Relaxed structures: Cmcm TiSi2(010) on I-42d ZnSiAs2(100)

10 cells of TiSi2(010) on 2 of ZnSiAs2(100), with [301] along [001]; the film is strained by −0.6% and −2.3% in the plane and +1.0% along its normal. The learned potential PET-MAD placed the film on the substrate, for up to three pairs of terminations. DFT then relaxed up to 6 Å on each side of the interface, with the rest of the substrate held and the rest of the film rigid, and the same atoms of each slab alone.

The interface (64 As, 112 Si, 40 Ti and 32 Zn atoms), relaxed in r2SCAN+rVV10:
248
Lattice="0 10.9018 0 -11.1835 0 0 0 0 50.4" pbc="T T F"
As -10.096 0.588 7.621
As -4.504 0.588 7.621
As -6.362 9.709 7.774
As -0.771 9.709 7.774
Si -8.329 10.704 9.098
Si -2.737 10.704 9.098
Zn -10.824 2.205 9.279
Zn -5.232 2.205 9.279
Si -10.786 8.126 9.252
Si -5.194 8.126 9.252
Zn -9.072 6.354 9.411
Zn -3.48 6.354 9.411
As -7.163 1.402 10.435
As -1.571 1.402 10.435
As -9.79 4.137 10.447
As -4.199 4.137 10.447
As -6.874 6.88 10.42
As -1.282 6.88 10.42
As -9.643 9.562 10.692
As -4.051 9.562 10.692
Si -5.64 5.436 11.846
Si -0.049 5.436 11.846
Zn -5.65 0.068 11.886
Zn -0.058 0.068 11.886
Si -8.411 2.779 11.872
Si -2.819 2.779 11.872
Zn -8.3 8.112 11.98
Zn -2.709 8.112 11.98
As -6.99 4.088 13.219
As -1.398 4.088 13.219
As -9.715 1.363 13.289
As -4.123 1.363 13.289
As -9.856 6.814 13.289
As -4.264 6.814 13.289
As -6.99 9.539 13.36
As -1.398 9.539 13.36
Si -8.388 0 14.687
Si -2.796 0 14.687
Zn -5.592 2.725 14.687
Zn 0 2.725 14.687
Zn -8.388 5.451 14.687
Zn -2.796 5.451 14.687
Si -5.592 8.176 14.687
Si 0 8.176 14.687
As -9.786 9.539 16.015
As -4.194 9.539 16.015
As -7.06 1.363 16.085
As -1.468 1.363 16.085
As -6.919 6.814 16.085
As -1.327 6.814 16.085
As -9.786 4.088 16.156
As -4.194 4.088 16.156
Zn -5.592 0 17.483
Zn 0 0 17.483
Si -8.388 2.725 17.483
Si -2.796 2.725 17.483
Si -5.592 5.451 17.483
Si 0 5.451 17.483
Zn -8.388 8.176 17.483
Zn -2.796 8.176 17.483
As -6.99 4.088 18.81
As -1.398 4.088 18.81
As -9.715 1.363 18.881
As -4.123 1.363 18.881
As -9.856 6.814 18.881
As -4.264 6.814 18.881
As -6.99 9.539 18.952
As -1.398 9.539 18.952
Si -8.388 0 20.279
Si -2.796 0 20.279
Zn -5.592 2.725 20.279
Zn 0 2.725 20.279
Zn -8.388 5.451 20.279
Zn -2.796 5.451 20.279
Si -5.592 8.176 20.279
Si 0 8.176 20.279
As -9.786 9.539 21.606
As -4.194 9.539 21.606
As -7.06 1.363 21.677
As -1.468 1.363 21.677
As -9.786 4.088 21.747
As -4.194 4.088 21.747
As -6.919 6.814 21.677
As -1.327 6.814 21.677
Zn -5.592 0 23.075
Zn 0 0 23.075
Si -8.388 2.725 23.075
Si -2.796 2.725 23.075
Si -5.592 5.451 23.075
Si 0 5.451 23.075
Zn -8.388 8.176 23.075
Zn -2.796 8.176 23.075
As -6.926 4.051 24.408
As -1.416 4.085 24.39
As -9.819 6.812 24.44
As -9.68 1.307 24.453
As -4.174 1.371 24.482
As -4.292 6.828 24.466
As -1.427 9.569 24.516
As -7.013 9.569 24.591
Zn -0.016 2.656 25.748
Zn -2.949 5.336 25.813
Zn -8.181 5.573 25.799
Si -11.146 8.21 25.773
Si -5.584 8.213 25.894
Si -2.866 10.89 25.867
Si -8.412 0.009 25.977
Zn -5.657 2.636 26.015
As -9.663 4.091 26.954
As -1.451 6.875 26.969
As -1.456 1.306 27.168
As -9.73 9.406 27.294
As -4.338 9.642 27.311
As -4.09 3.883 27.433
As -6.807 6.866 27.378
As -7.226 1.387 27.547
Si -11.146 5.466 28.095
Zn -0.467 10.386 28.435
Zn -2.548 8.438 28.509
Si -5.349 5.45 28.651
Si -8.926 2.725 28.754
Si -2.727 2.418 28.866
Zn -8.004 8.393 28.993
Zn -6.298 10.423 28.978
As -0.787 3.778 29.448
As -10.327 7.081 29.524
As -7.462 4.52 29.715
As -3.285 6.38 29.777
Si -1.956 10.002 30.35
Ti -3.138 1.177 31.219
Ti -9.889 3.306 31.166
Ti -4.142 8.799 31.201
Ti -6.524 2.322 31.275
Ti -5.355 5.538 31.291
Ti -8.656 6.563 31.312
Ti -0.943 7.806 31.261
Ti -7.599 9.868 31.278
Ti -11.04 0.056 31.386
Ti -2.083 4.562 31.415
Si -8.766 1.131 31.533
Si -5.362 0.087 31.617
Si -6.428 7.744 31.593
Si -4.286 3.326 31.768
Si -10.97 5.58 31.771
Si -9.842 8.839 31.808
Si -0.953 2.223 31.858
Si -7.644 4.394 32.083
Si -3.113 6.732 32.122
Si -3.579 10.399 33.156
Si -7.075 0.649 33.255
Si -10.355 1.701 33.334
Si -8.107 8.265 33.317
Si -0.477 9.391 33.256
Si -2.632 2.816 33.419
Si -4.911 7.217 33.442
Si -5.893 3.869 33.469
Si -9.366 4.986 33.478
Si -1.401 6.107 33.526
Ti -4.82 1.674 34.038
Ti -10.389 7.217 34.048
Ti -5.907 9.413 34.036
Ti -9.297 10.424 34.045
Ti -1.461 0.667 34.083
Ti -8.184 2.809 34.088
Ti -0.369 3.869 34.054
Ti -3.709 5.03 34.09
Ti -7.078 6.06 34.075
Ti -2.604 8.258 34.135
Si -10.97 0.087 36.025
Si -3.148 1.173 36.029
Si -6.5 2.259 36.04
Si -9.866 3.356 36.049
Si -8.734 6.634 36.043
Si -4.271 8.827 36.046
Si -7.614 9.906 36.021
Si -5.379 0.089 36.054
Si -8.738 1.174 36.056
Si -0.912 2.268 36.071
Si -4.271 3.353 36.061
Si -7.623 4.443 36.084
Si -2.034 4.452 36.05
Si -10.974 5.547 36.065
Si -5.388 5.542 36.058
Si -3.148 6.643 36.096
Si -6.5 7.731 36.054
Si -0.896 7.732 36.052
Si -9.852 8.819 36.057
Si -2.028 9.907 36.062
Ti -7.061 0.637 38.053
Ti -10.416 1.727 38.053
Ti -2.588 2.817 38.053
Ti -5.943 3.907 38.053
Ti -9.298 4.997 38.053
Ti -1.469 6.087 38.053
Ti -4.824 7.178 38.053
Ti -8.179 8.268 38.053
Ti -0.351 9.358 38.053
Ti -3.706 10.448 38.053
Si -1.47 0.637 38.691
Si -4.824 1.728 38.691
Si -8.18 2.818 38.691
Si -0.351 3.908 38.691
Si -3.706 4.998 38.691
Si -7.061 6.088 38.691
Si -10.416 7.178 38.691
Si -2.588 8.269 38.691
Si -5.943 9.359 38.691
Si -9.298 10.449 38.691
Si -10.979 0.091 40.306
Si -3.15 1.181 40.306
Si -6.505 2.272 40.306
Si -9.861 3.362 40.306
Si -2.032 4.452 40.306
Si -5.387 5.542 40.306
Si -8.742 6.632 40.306
Si -0.914 7.722 40.306
Si -4.269 8.813 40.306
Si -7.624 9.903 40.306
Ti -5.386 0.09 40.825
Ti -8.742 1.181 40.825
Ti -0.913 2.271 40.825
Ti -4.268 3.361 40.825
Ti -7.623 4.451 40.825
Ti -10.978 5.541 40.825
Ti -3.15 6.631 40.825
Ti -6.505 7.722 40.825
Ti -9.86 8.812 40.825
Ti -2.031 9.902 40.825
Si -7.065 0.636 42.853
Si -1.469 0.638 42.873
Si -10.42 1.727 42.853
Si -4.824 1.728 42.873
Si -8.179 2.818 42.873
Si -2.591 2.817 42.853
Si -5.946 3.907 42.853
Si -0.351 3.909 42.873
Si -9.301 4.997 42.853
Si -3.706 4.999 42.873
Si -7.061 6.089 42.873
Si -1.473 6.087 42.853
Si -10.416 7.179 42.873
Si -4.828 7.178 42.853
Si -8.183 8.268 42.853
Si -2.587 8.269 42.873
Si -5.942 9.36 42.873
Si -0.354 9.358 42.853
Si -9.297 10.45 42.873
Si -3.71 10.448 42.853

The strained slab of Cmcm TiSi2(010) alone (80 Si and 40 Ti atoms), relaxed in r2SCAN+rVV10:
120
Lattice="0 10.9018 0 -11.1835 0 0 0 0 25.6" pbc="T T F"
Si -2.042 9.875 6.7
Si -8.789 1.146 7.131
Si -4.269 3.291 7.129
Si -10.996 5.556 7.142
Si -6.476 7.7 7.13
Ti -11.048 0.037 7.456
Ti -3.13 1.093 7.48
Ti -6.528 2.229 7.497
Ti -9.887 3.349 7.508
Ti -2.042 4.424 7.491
Ti -5.379 5.497 7.506
Ti -8.738 6.62 7.5
Ti -0.953 7.755 7.483
Ti -4.219 8.812 7.457
Ti -7.633 9.874 7.517
Si -5.39 0.056 8.042
Si -0.93 2.236 8.018
Si -7.633 4.424 8.011
Si -3.154 6.613 8.018
Si -9.877 8.793 8.043
Si -7.222 0.654 9.418
Si -10.284 1.645 9.391
Si -2.752 2.834 9.396
Si -5.812 3.826 9.408
Si -9.453 5.022 9.409
Si -1.335 6.015 9.4
Si -4.983 7.204 9.389
Si -8.045 8.195 9.419
Si -0.536 9.392 9.404
Si -3.547 10.359 9.403
Ti -1.455 0.698 10.238
Ti -4.857 1.618 10.22
Ti -8.169 2.864 10.222
Ti -0.39 3.8 10.216
Ti -3.695 5.049 10.217
Ti -7.098 5.984 10.222
Ti -10.41 7.23 10.22
Ti -2.63 8.151 10.237
Ti -5.925 9.403 10.223
Ti -9.342 10.348 10.224
Si -10.989 0.065 12.184
Si -5.396 0.062 12.223
Si -8.754 1.153 12.206
Si -3.162 1.154 12.187
Si -6.516 2.244 12.181
Si -0.925 2.243 12.225
Si -9.871 3.335 12.183
Si -4.278 3.334 12.204
Si -7.634 4.424 12.221
Si -2.042 4.425 12.179
Si -10.989 5.515 12.204
Si -5.396 5.515 12.183
Si -8.752 6.606 12.181
Si -3.159 6.606 12.225
Si -6.514 7.696 12.206
Si -0.922 7.695 12.187
Si -9.871 8.787 12.223
Si -4.279 8.785 12.184
Si -7.634 9.876 12.185
Si -2.042 9.876 12.205
Ti -7.074 0.61 14.209
Ti -10.429 1.7 14.209
Ti -2.601 2.79 14.209
Ti -5.956 3.88 14.209
Ti -9.311 4.97 14.209
Ti -1.483 6.06 14.209
Ti -4.838 7.151 14.209
Ti -8.193 8.241 14.209
Ti -0.364 9.331 14.209
Ti -3.719 10.421 14.209
Si -1.483 0.61 14.846
Si -4.838 1.7 14.846
Si -8.193 2.791 14.846
Si -0.364 3.881 14.846
Si -3.72 4.971 14.846
Si -7.075 6.061 14.846
Si -10.43 7.151 14.846
Si -2.601 8.242 14.846
Si -5.956 9.332 14.846
Si -9.311 10.422 14.846
Si -10.992 0.064 16.462
Si -3.164 1.154 16.462
Si -6.519 2.244 16.462
Si -9.874 3.335 16.462
Si -2.045 4.425 16.462
Si -5.401 5.515 16.462
Si -8.755 6.605 16.462
Si -0.927 7.695 16.462
Si -4.282 8.786 16.462
Si -7.637 9.876 16.462
Ti -5.4 0.063 16.981
Ti -8.755 1.153 16.981
Ti -0.926 2.244 16.981
Ti -4.282 3.334 16.981
Ti -7.636 4.424 16.981
Ti -10.992 5.514 16.981
Ti -3.163 6.604 16.981
Ti -6.518 7.694 16.981
Ti -9.873 8.785 16.981
Ti -2.045 9.875 16.981
Si -7.078 0.609 19.008
Si -1.482 0.611 19.028
Si -10.433 1.7 19.008
Si -4.838 1.701 19.028
Si -8.193 2.791 19.028
Si -2.605 2.79 19.008
Si -5.96 3.88 19.008
Si -0.364 3.882 19.028
Si -9.315 4.97 19.008
Si -3.719 4.972 19.028
Si -7.074 6.062 19.028
Si -1.486 6.06 19.008
Si -10.429 7.152 19.028
Si -4.841 7.151 19.008
Si -8.196 8.241 19.008
Si -2.601 8.242 19.028
Si -5.956 9.332 19.028
Si -0.368 9.331 19.008
Si -9.311 10.423 19.028
Si -3.723 10.421 19.008

The interface (64 As, 112 Si, 40 Ti and 32 Zn atoms), relaxed in r2SCAN+rVV10:
248
Lattice="0 10.9018 0 -11.1835 0 0 0 0 50.4" pbc="T T F"
As -10.096 0.588 7.45
As -4.504 0.588 7.45
As -6.362 9.709 7.603
As -0.771 9.709 7.603
Si -8.329 10.704 8.927
Si -2.737 10.704 8.927
Zn -10.824 2.205 9.107
Zn -5.232 2.205 9.107
Si -10.786 8.126 9.081
Si -5.194 8.126 9.081
Zn -9.072 6.354 9.24
Zn -3.48 6.354 9.24
As -6.874 6.88 10.249
As -1.282 6.88 10.249
As -7.163 1.402 10.264
As -1.571 1.402 10.264
As -9.79 4.137 10.276
As -4.199 4.137 10.276
As -9.643 9.562 10.52
As -4.051 9.562 10.52
Zn -5.65 0.068 11.714
Zn -0.058 0.068 11.714
Si -8.411 2.779 11.7
Si -2.819 2.779 11.7
Si -5.64 5.436 11.674
Si -0.049 5.436 11.674
Zn -8.3 8.112 11.809
Zn -2.709 8.112 11.809
As -6.99 4.088 13.047
As -1.398 4.088 13.047
As -9.715 1.363 13.118
As -4.123 1.363 13.118
As -9.856 6.814 13.118
As -4.264 6.814 13.118
As -6.99 9.539 13.188
As -1.398 9.539 13.188
Si -8.388 0 14.516
Si -2.796 0 14.516
Zn -5.592 2.725 14.516
Zn 0 2.725 14.516
Zn -8.388 5.451 14.516
Zn -2.796 5.451 14.516
Si -5.592 8.176 14.516
Si 0 8.176 14.516
As -9.786 9.539 15.843
As -4.194 9.539 15.843
As -7.06 1.363 15.914
As -1.468 1.363 15.914
As -6.919 6.814 15.914
As -1.327 6.814 15.914
As -9.786 4.088 15.984
As -4.194 4.088 15.984
Zn -5.592 0 17.312
Zn 0 0 17.312
Si -8.388 2.725 17.312
Si -2.796 2.725 17.312
Si -5.592 5.451 17.312
Si 0 5.451 17.312
Zn -8.388 8.176 17.312
Zn -2.796 8.176 17.312
As -6.99 4.088 18.639
As -1.398 4.088 18.639
As -9.715 1.363 18.71
As -4.123 1.363 18.71
As -9.856 6.814 18.71
As -4.264 6.814 18.71
As -6.99 9.539 18.78
As -1.398 9.539 18.78
Si -8.388 0 20.108
Si -2.796 0 20.108
Zn -5.592 2.725 20.108
Zn 0 2.725 20.108
Zn -8.388 5.451 20.108
Zn -2.796 5.451 20.108
Si -5.592 8.176 20.108
Si 0 8.176 20.108
As -9.786 9.539 21.435
As -4.194 9.539 21.435
As -7.06 1.363 21.505
As -1.468 1.363 21.505
As -6.919 6.814 21.505
As -1.327 6.814 21.505
As -9.786 4.088 21.576
As -4.194 4.088 21.576
Zn -5.592 0 22.903
Zn 0 0 22.903
Si -8.388 2.725 22.903
Si -2.796 2.725 22.903
Si -5.592 5.451 22.903
Si 0 5.451 22.903
Zn -8.388 8.176 22.903
Zn -2.796 8.176 22.903
As -1.34 4.043 24.226
As -6.966 4.055 24.238
As -9.71 1.347 24.312
As -4.127 1.348 24.304
As -9.864 6.827 24.29
As -4.311 6.867 24.273
As -1.404 9.555 24.34
As -7.035 9.575 24.374
Zn -2.762 5.494 25.497
Zn -8.367 5.465 25.628
Si -11.162 8.243 25.675
Si -5.61 8.248 25.691
Si -2.808 10.88 25.695
Zn -5.689 2.579 25.753
Zn -11.15 2.67 25.765
Si -8.453 10.867 25.766
As -4.095 4.049 26.886
As -1.413 6.907 26.928
As -7.034 6.952 27.039
As -1.436 1.231 27.133
As -9.588 3.996 27.127
As -4.244 9.601 27.1
As -9.833 9.54 27.188
As -7.154 1.236 27.265
Si -11.109 5.491 28.056
Si -5.527 5.486 28.052
Si -2.876 2.624 28.366
Zn -2.446 8.524 28.503
Zn -7.923 8.631 28.72
Si -8.489 2.591 28.812
Zn -5.992 10.548 28.777
Zn -0.439 10.516 28.8
As -6.451 3.753 29.282
As -1.324 4.132 29.256
As -4.496 7.065 29.447
As -10.428 7.186 29.508
Si -2.12 9.803 30.549
Si -5.527 8.846 30.569
Si -3.204 2.121 30.658
Si -11.047 3.223 30.836
Si -9.918 10.88 30.823
Si -8.641 7.546 30.911
Si -6.537 1.11 30.974
Si -7.69 4.435 31.133
Si -0.979 6.502 31.232
Si -4.229 5.402 31.265
Ti -8.819 2.162 31.535
Ti -7.704 9.784 31.531
Ti -4.322 0.001 31.59
Ti -0.971 1.025 31.623
Ti -3.147 7.667 31.642
Ti -11.03 8.726 31.621
Ti -5.408 3.255 31.661
Ti -2.051 4.321 31.732
Ti -9.912 5.435 31.731
Ti -6.462 6.537 31.694
Si -8.226 0.53 33.569
Si -2.633 0.532 33.586
Si -10.466 1.613 33.575
Si -4.859 1.604 33.598
Si -7.103 2.712 33.586
Si -1.511 2.694 33.628
Si -9.344 3.785 33.627
Si -3.746 3.784 33.637
Si -5.978 4.903 33.646
Si -8.219 5.984 33.631
Si -10.454 7.069 33.624
Si -4.846 7.093 33.609
Si -7.103 8.172 33.58
Si -1.503 8.19 33.611
Si -9.348 9.253 33.568
Si -3.744 9.271 33.586
Si -5.988 10.34 33.551
Si -0.403 10.359 33.59
Si -0.384 4.873 33.654
Si -2.612 5.991 33.651
Ti -6.55 1.072 35.603
Ti -3.189 2.161 35.65
Ti -11.008 3.247 35.648
Ti -7.66 4.341 35.63
Ti -4.301 5.443 35.641
Ti -0.945 6.535 35.641
Ti -8.772 7.627 35.626
Ti -5.422 8.716 35.623
Ti -2.073 9.803 35.638
Ti -9.889 10.89 35.61
Si -0.949 1.078 36.234
Si -8.777 2.168 36.234
Si -5.422 3.258 36.234
Si -2.067 4.348 36.234
Si -9.896 5.439 36.234
Si -6.54 6.529 36.234
Si -3.185 7.619 36.234
Si -11.014 8.709 36.234
Si -7.659 9.799 36.234
Si -4.304 10.889 36.234
Si -2.625 0.532 37.82
Si -10.454 1.622 37.82
Si -7.098 2.712 37.82
Si -3.743 3.802 37.82
Si -0.388 4.892 37.82
Si -8.217 5.982 37.82
Si -4.862 7.073 37.82
Si -1.507 8.163 37.82
Si -9.335 9.253 37.82
Si -5.98 10.343 37.82
Ti -8.217 0.531 38.406
Ti -4.862 1.621 38.406
Ti -1.507 2.711 38.406
Ti -9.336 3.802 38.406
Ti -5.981 4.892 38.406
Ti -2.626 5.982 38.406
Ti -10.454 7.072 38.406
Ti -7.099 8.162 38.406
Ti -3.744 9.252 38.406
Ti -0.389 10.343 38.406
Si -6.542 1.079 40.403
Si -0.948 1.078 40.431
Si -8.777 2.169 40.431
Si -3.187 2.169 40.403
Si -11.015 3.259 40.403
Si -5.422 3.259 40.431
Si -7.66 4.349 40.403
Si -2.067 4.349 40.431
Si -9.895 5.439 40.431
Si -4.305 5.44 40.403
Si -6.54 6.529 40.431
Si -0.95 6.53 40.403
Si -8.778 7.62 40.403
Si -3.185 7.62 40.431
Si -11.014 8.71 40.431
Si -5.423 8.71 40.403
Si -7.659 9.8 40.431
Si -2.068 9.8 40.403
Si -9.897 10.89 40.403
Si -4.303 10.89 40.431
Ti -2.623 0.531 42.384
Ti -10.451 1.621 42.384
Ti -7.096 2.712 42.384
Ti -3.741 3.802 42.384
Ti -0.386 4.892 42.384
Ti -8.215 5.982 42.384
Ti -4.86 7.072 42.384
Ti -1.505 8.162 42.384
Ti -9.333 9.253 42.384
Ti -5.978 10.343 42.384
Si -8.214 0.531 43.015
Si -4.859 1.621 43.015
Si -1.504 2.711 43.015
Si -9.333 3.802 43.015
Si -5.978 4.892 43.015
Si -2.623 5.982 43.015
Si -10.451 7.072 43.015
Si -7.096 8.162 43.015
Si -3.741 9.252 43.015
Si -0.386 10.343 43.015

The strained slab of Cmcm TiSi2(010) alone (80 Si and 40 Ti atoms), relaxed in r2SCAN+rVV10:
120
Lattice="0 10.9018 0 -11.1835 0 0 0 0 25.6" pbc="T T F"
Si -6.543 1.069 6.916
Si -3.188 2.159 6.916
Si -11.017 3.249 6.916
Si -7.662 4.339 6.916
Si -4.307 5.429 6.916
Si -0.952 6.519 6.916
Si -8.78 7.61 6.916
Si -5.425 8.7 6.916
Si -2.07 9.79 6.916
Si -9.898 10.88 6.916
Ti -0.952 1.069 7.418
Ti -8.78 2.159 7.418
Ti -5.425 3.249 7.418
Ti -2.07 4.339 7.418
Ti -9.898 5.429 7.418
Ti -6.543 6.519 7.418
Ti -3.188 7.61 7.418
Ti -11.017 8.7 7.418
Ti -7.662 9.79 7.418
Ti -4.307 10.88 7.418
Si -8.221 0.523 9.393
Si -2.629 0.524 9.388
Si -10.458 1.614 9.388
Si -4.866 1.614 9.393
Si -7.103 2.704 9.388
Si -1.511 2.704 9.393
Si -9.339 3.794 9.394
Si -3.748 3.795 9.388
Si -5.984 4.884 9.393
Si -0.393 4.885 9.388
Si -8.221 5.975 9.388
Si -2.629 5.974 9.393
Si -10.458 7.065 9.393
Si -4.866 7.065 9.388
Si -7.103 8.155 9.393
Si -1.511 8.155 9.388
Si -9.339 9.245 9.388
Si -3.748 9.245 9.393
Si -5.984 10.336 9.388
Si -0.393 10.335 9.393
Ti -6.544 1.069 11.396
Ti -3.189 2.159 11.396
Ti -11.017 3.25 11.396
Ti -7.662 4.34 11.396
Ti -4.307 5.43 11.396
Ti -0.952 6.52 11.396
Ti -8.781 7.61 11.396
Ti -5.426 8.701 11.396
Ti -2.071 9.791 11.396
Ti -9.899 10.881 11.396
Si -0.953 1.07 12.015
Si -8.781 2.16 12.015
Si -5.426 3.25 12.015
Si -2.071 4.34 12.015
Si -9.899 5.43 12.015
Si -6.544 6.52 12.015
Si -3.189 7.611 12.015
Si -11.018 8.701 12.015
Si -7.663 9.791 12.015
Si -4.308 10.881 12.015
Si -2.629 0.523 13.6
Si -10.457 1.613 13.6
Si -7.102 2.704 13.6
Si -3.747 3.794 13.6
Si -0.392 4.884 13.6
Si -8.221 5.974 13.6
Si -4.866 7.064 13.6
Si -1.51 8.155 13.6
Si -9.339 9.245 13.6
Si -5.984 10.335 13.6
Ti -8.221 0.523 14.187
Ti -4.866 1.613 14.187
Ti -1.511 2.703 14.187
Ti -9.34 3.793 14.187
Ti -5.985 4.883 14.187
Ti -2.63 5.974 14.187
Ti -10.458 7.064 14.187
Ti -7.103 8.154 14.187
Ti -3.748 9.244 14.187
Ti -0.393 10.334 14.187
Si -6.545 1.071 16.184
Si -0.952 1.07 16.211
Si -8.781 2.16 16.211
Si -3.19 2.161 16.184
Si -11.019 3.251 16.184
Si -5.426 3.25 16.211
Si -7.664 4.341 16.184
Si -2.071 4.341 16.211
Si -9.899 5.431 16.211
Si -4.309 5.431 16.184
Si -6.544 6.521 16.211
Si -0.954 6.521 16.184
Si -8.782 7.612 16.184
Si -3.189 7.611 16.211
Si -11.017 8.701 16.211
Si -5.427 8.702 16.184
Si -7.662 9.791 16.211
Si -2.072 9.792 16.184
Si -9.9 10.882 16.184
Si -4.307 10.882 16.211
Ti -2.627 0.523 18.165
Ti -10.455 1.613 18.165
Ti -7.1 2.703 18.165
Ti -3.745 3.793 18.165
Ti -0.39 4.884 18.165
Ti -8.219 5.974 18.165
Ti -4.863 7.064 18.165
Ti -1.508 8.154 18.165
Ti -9.337 9.244 18.165
Ti -5.982 10.335 18.165
Si -8.218 0.523 18.795
Si -4.863 1.613 18.795
Si -1.508 2.703 18.795
Si -9.337 3.793 18.795
Si -5.981 4.883 18.795
Si -2.626 5.974 18.795
Si -10.455 7.064 18.795
Si -7.1 8.154 18.795
Si -3.745 9.244 18.795
Si -0.39 10.334 18.795
